Relaxed point defects in ZnSiN2 (Pna21)

Each is one defect in a periodic cell, named by the atoms that it adds and removes. Nearby atoms may have rearranged, and its site needn't be the most stable one. Unless it was free, the lattice is the bulk crystal's, which may come from another functional.

One N vacancy (N63Si32Zn32, net moment 1 μB), relaxed in r2SCAN:
127
Lattice="0 6.2535 -10.0441 0 0 -20.0882 -10.4695 -12.507 10.0441" pbc="T T T"
Si -0.314 5.499 -27.49
N -0.321 5.574 -25.75
Si -2.244 2.343 -25.118
N -2.345 2.516 -23.384
Zn -0.447 2.365 -22.668
Si -5.611 -0.781 -22.599
Zn -3.055 0.781 -22.607
Si -0.383 5.477 -22.586
N -5.522 -0.615 -20.862
N -0.296 5.644 -20.851
N -0.596 2.239 -20.664
N -3.182 0.953 -20.571
Si -7.469 -3.908 -20.085
Zn -4.782 -2.338 -20.091
Zn -2.149 -0.757 -20.071
Si -2.248 2.358 -20.111
N -2.288 2.496 -18.364
N -7.596 -3.793 -18.341
N -4.649 -2.168 -18.056
N -1.989 -0.911 -18.029
Zn -0.369 2.19 -17.673
Zn -8.496 -5.519 -17.604
Zn -5.686 -3.911 -17.585
Si -2.969 -2.321 -17.573
Si -5.61 -0.786 -17.577
Zn -3.049 0.781 -17.577
Si -0.379 5.448 -17.581
N -2.91 -2.506 -15.84
N -5.529 -0.62 -15.84
N -0.287 5.618 -15.845
N -0.563 2.14 -15.571
N -8.43 -5.32 -15.53
N -5.805 -4.083 -15.549
N -3.187 0.945 -15.542
Zn -7.415 -7.034 -15.07
Si -4.857 -5.474 -15.07
Si -7.48 -3.923 -15.068
Zn -4.804 -2.355 -15.076
Si -2.232 2.334 -15.073
Zn -10.016 -8.644 -15.036
Zn -2.214 -0.785 -15.031
N -4.943 -5.634 -13.332
N -7.563 -3.747 -13.329
N -2.318 2.514 -13.333
N -9.897 -8.419 -13.019
N -7.283 -7.202 -13.03
N -4.68 -2.173 -13.038
N -2.062 -0.945 -13.006
Zn -8.285 -5.476 -12.55
Zn -5.675 -3.905 -12.562
Si -3.01 -2.339 -12.551
Si -5.62 -0.779 -12.556
Zn -3.057 0.79 -12.553
Si -0.377 5.48 -12.562
Si -8.227 -8.595 -12.547
Zn -0.436 2.36 -12.543
N -8.137 -8.758 -10.81
N -2.938 -2.498 -10.814
N -5.531 -0.607 -10.818
N -0.281 5.671 -10.82
N -8.414 -5.303 -10.515
N -5.802 -4.075 -10.524
N -3.179 0.965 -10.517
N -0.554 2.192 -10.507
Si -10.098 -11.629 -10.105
Zn -10.032 -8.589 -10.054
Zn -2.186 -0.773 -10.051
Zn -7.409 -7.031 -10.046
Si -4.854 -5.468 -10.044
Si -7.474 -3.906 -10.043
Zn -4.814 -2.341 -10.046
Si -2.229 2.358 -10.039
N -4.941 -5.635 -8.306
N -7.561 -3.743 -8.305
N -2.314 2.525 -8.302
N -9.914 -8.466 -8.016
N -7.284 -7.229 -8.013
N -4.668 -2.179 -8.012
N -2.053 -0.953 -8.017
Si -8.24 -8.622 -7.534
Zn -8.283 -5.486 -7.541
Zn -5.67 -3.906 -7.536
Si -2.984 -2.354 -7.54
Si -5.622 -0.776 -7.535
Zn -3.052 0.783 -7.543
Zn -0.43 2.346 -7.538
N -8.149 -8.775 -5.797
N -2.9 -2.519 -5.804
N -5.527 -0.623 -5.797
N -8.412 -5.308 -5.505
N -5.796 -4.077 -5.502
N -3.183 0.946 -5.508
N -0.567 2.163 -5.504
Si -10.096 -11.744 -4.985
Zn -10.043 -8.63 -5.039
Zn -7.418 -7.045 -5.033
Si -4.858 -5.473 -5.02
Si -7.467 -3.912 -5.022
Zn -4.79 -2.35 -5.029
Zn -2.179 -0.782 -5.034
N -4.947 -5.631 -3.282
N -7.558 -3.74 -3.286
N -10.18 -11.874 -3.25
N -9.908 -8.427 -2.994
N -7.29 -7.207 -2.996
N -4.664 -2.175 -2.989
N -2.05 -0.942 -2.995
Si -8.235 -8.599 -2.513
Zn -8.282 -5.477 -2.543
Zn -5.671 -3.9 -2.511
Si -2.989 -2.337 -2.511
N -8.148 -8.759 -0.773
N -2.891 -2.491 -0.77
N -8.406 -5.292 -0.515
N -5.793 -4.064 -0.468
Si -10.087 -11.72 0.008
Zn -10.033 -8.567 0.011
Zn -7.423 -7.024 -0.01
Si -4.853 -5.463 0.003
N -10.173 -11.904 1.743
N -4.941 -5.634 1.738
N -7.309 -7.184 2.03
N -9.899 -8.412 2.051
Si -8.225 -8.595 2.517
N -8.137 -8.766 4.251
Si -10.088 -11.738 5.01
N -10.175 -11.887 6.746
